Relaxed structures: Fm-3m RbCl(110) on P213 ZrOS(110)

3 cells of RbCl(110) on 2 of ZrOS(110), with [1-1-2] along [1-10]; the film is strained by +0.6% and +0.6% in the plane and −0.4% along its normal. The learned potential PET-MAD placed the film on the substrate, for up to three pairs of terminations. DFT then relaxed up to 6 Å on each side of the interface, with the rest of the substrate held and the rest of the film rigid, and the same atoms of each slab alone.

The interface (24 Cl, 40 O, 24 Rb, 40 S and 40 Zr atoms), relaxed in r2SCAN+rVV10:
168
Lattice="0 8.0724 0 -11.416 0 0 0 0 51.2" pbc="T T F"
S -6.292 6.307 6.658
S -0.584 6.307 6.658
S -11.142 2.587 7.152
S -5.434 2.587 7.152
O -9.07 5.165 7.43
O -3.362 5.165 7.43
Zr -6.689 0.52 7.677
Zr -0.981 0.52 7.677
O -8.203 1.991 7.97
O -2.495 1.991 7.97
Zr -7.566 4.045 7.989
Zr -1.858 4.045 7.989
Zr -10.346 5.971 8.701
Zr -4.638 5.971 8.701
O -10.777 8.054 8.699
O -5.069 8.054 8.699
Zr -9.594 1.511 9.404
Zr -3.886 1.511 9.404
O -6.249 4.804 9.367
O -0.541 4.804 9.367
S -8.102 7.425 9.456
S -2.394 7.425 9.456
S -9.03 4.021 10.099
S -3.322 4.021 10.099
S -6.206 2.026 10.706
S -0.498 2.026 10.706
O -9.108 1.268 11.42
O -3.4 1.268 11.42
Zr -6.712 4.633 11.413
Zr -1.004 4.633 11.413
S -10.937 6.715 11.416
S -5.229 6.715 11.416
Zr -7.54 0 11.989
Zr -1.832 0 11.989
O -8.022 6.054 12.18
O -2.314 6.054 12.18
O -10.876 4.036 12.671
O -5.168 4.036 12.671
Zr -10.394 2.018 12.862
Zr -4.686 2.018 12.862
O -6.248 0.764 13.435
O -0.54 0.764 13.435
S -8.089 3.367 13.435
S -2.381 3.367 13.435
Zr -9.584 5.482 13.435
Zr -3.876 5.482 13.435
S -9.035 0 14.103
S -3.327 0 14.103
S -6.181 6.054 14.784
S -0.473 6.054 14.784
Zr -6.73 0.572 15.453
Zr -1.022 0.572 15.453
S -10.943 2.687 15.453
S -5.235 2.687 15.453
O -9.102 5.291 15.453
O -3.394 5.291 15.453
Zr -7.54 4.036 16.025
Zr -1.832 4.036 16.025
O -8.022 2.018 16.216
O -2.314 2.018 16.216
O -10.876 0 16.707
O -5.168 0 16.707
Zr -10.394 6.054 16.899
Zr -4.686 6.054 16.899
Zr -9.584 1.446 17.471
Zr -3.876 1.446 17.471
O -6.248 4.8 17.471
O -0.54 4.8 17.471
S -8.089 7.404 17.471
S -2.381 7.404 17.471
S -9.035 4.036 18.14
S -3.327 4.036 18.14
S -6.181 2.018 18.82
S -0.473 2.018 18.82
O -9.102 1.254 19.489
O -3.394 1.254 19.489
Zr -6.73 4.609 19.489
Zr -1.022 4.609 19.489
S -10.943 6.723 19.489
S -5.235 6.723 19.489
Zr -7.54 0 20.061
Zr -1.832 0 20.061
O -8.022 6.054 20.253
O -2.314 6.054 20.253
O -10.876 4.036 20.743
O -5.168 4.036 20.743
Zr -10.392 2.025 20.918
Zr -4.689 2.02 20.935
O -6.269 0.791 21.526
O -0.55 0.774 21.494
S -8.084 3.373 21.513
S -2.38 3.363 21.523
Zr -9.573 5.469 21.496
Zr -3.864 5.465 21.499
S -9.051 0.015 22.197
S -3.357 0.007 22.187
S -6.182 6.108 22.81
S -0.473 6.076 22.781
Zr -1.085 0.569 23.504
S -10.968 2.723 23.469
O -9.062 5.314 23.51
O -3.385 5.285 23.503
Zr -6.77 0.588 23.562
S -5.215 2.668 23.559
Zr -7.47 4.134 24.213
Zr -1.769 4.155 24.233
O -7.973 2.081 24.318
O -2.23 2.07 24.369
O -11.037 0.023 24.806
O -5.313 0.042 24.948
Zr -10.366 6.087 24.858
Zr -4.69 6.064 24.882
Zr -9.696 1.576 25.341
Zr -3.833 1.463 25.456
O -6.196 4.952 25.501
O -0.474 5.008 25.505
S -2.495 7.444 25.575
S -8.328 7.588 25.766
S -3.39 4.017 26.245
S -9.065 3.976 26.252
Cl -11.311 1.711 27.358
Cl -4.236 1.119 27.955
Rb -6.039 3.748 28.076
Rb -1.299 5.787 28.12
Rb -8.752 0.726 28.862
Cl -7.1 6.346 29.034
Rb -1.634 2.007 30.366
Cl -3.151 4.843 30.664
Cl -11.035 7.49 30.672
Rb -5.027 7.563 30.829
Cl -7.039 2.282 30.895
Rb -9.01 4.895 30.909
Rb -8.955 0.837 33.072
Cl -3.247 0.837 33.072
Cl -10.858 3.528 33.072
Rb -5.15 3.528 33.072
Cl -7.052 6.219 33.072
Rb -1.344 6.219 33.072
Cl -7.052 2.183 35.38
Rb -1.344 2.183 35.38
Rb -8.955 4.874 35.38
Cl -3.247 4.874 35.38
Cl -10.858 7.564 35.38
Rb -5.15 7.564 35.38
Rb -8.955 0.837 37.689
Cl -3.247 0.837 37.689
Cl -10.858 3.528 37.689
Rb -5.15 3.528 37.689
Cl -7.052 6.219 37.689
Rb -1.344 6.219 37.689
Cl -7.052 2.183 39.997
Rb -1.344 2.183 39.997
Rb -8.955 4.874 39.997
Cl -3.247 4.874 39.997
Cl -10.858 7.564 39.997
Rb -5.15 7.564 39.997
Rb -8.963 0.844 42.333
Rb -5.158 3.534 42.333
Rb -1.353 6.225 42.333
Cl -3.249 0.846 42.367
Cl -10.859 3.537 42.367
Cl -7.054 6.228 42.367
Cl -7.056 2.182 44.543
Rb -1.341 2.186 44.536
Rb -8.952 4.877 44.536
Cl -3.25 4.872 44.543
Cl -10.861 7.563 44.543
Rb -5.146 7.568 44.536

The strained slab of Fm-3m RbCl(110) alone (24 Cl and 24 Rb atoms), relaxed in r2SCAN+rVV10:
48
Lattice="0 8.0724 0 -11.416 0 0 0 0 30.24" pbc="T T F"
Rb -8.959 0.835 7.139
Cl -3.235 0.847 7.106
Cl -10.847 3.537 7.105
Rb -5.15 3.526 7.14
Cl -7.042 6.227 7.104
Rb -1.343 6.213 7.14
Cl -7.053 2.187 9.311
Rb -1.336 2.188 9.313
Rb -8.946 4.881 9.312
Cl -3.246 4.878 9.313
Cl -10.858 7.567 9.312
Rb -5.141 7.573 9.309
Rb -8.954 0.843 11.665
Cl -3.246 0.843 11.665
Cl -10.856 3.534 11.665
Rb -5.148 3.534 11.665
Cl -7.051 6.225 11.665
Rb -1.343 6.225 11.665
Cl -7.051 2.188 13.974
Rb -1.343 2.188 13.974
Rb -8.954 4.879 13.974
Cl -3.246 4.879 13.974
Cl -10.856 7.57 13.974
Rb -5.148 7.57 13.974
Rb -8.954 0.843 16.282
Cl -3.246 0.843 16.282
Cl -10.856 3.534 16.282
Rb -5.148 3.534 16.282
Cl -7.051 6.225 16.282
Rb -1.343 6.225 16.282
Cl -7.051 2.188 18.59
Rb -1.343 2.188 18.59
Rb -8.954 4.879 18.59
Cl -3.246 4.879 18.59
Cl -10.856 7.57 18.59
Rb -5.148 7.57 18.59
Rb -8.962 0.849 20.926
Rb -5.157 3.54 20.926
Rb -1.351 6.231 20.926
Cl -3.247 0.852 20.96
Cl -10.858 3.543 20.96
Cl -7.053 6.234 20.96
Cl -7.054 2.187 23.136
Rb -1.34 2.192 23.13
Rb -8.95 4.883 23.13
Cl -3.249 4.878 23.136
Cl -10.86 7.569 23.136
Rb -5.145 7.574 23.13
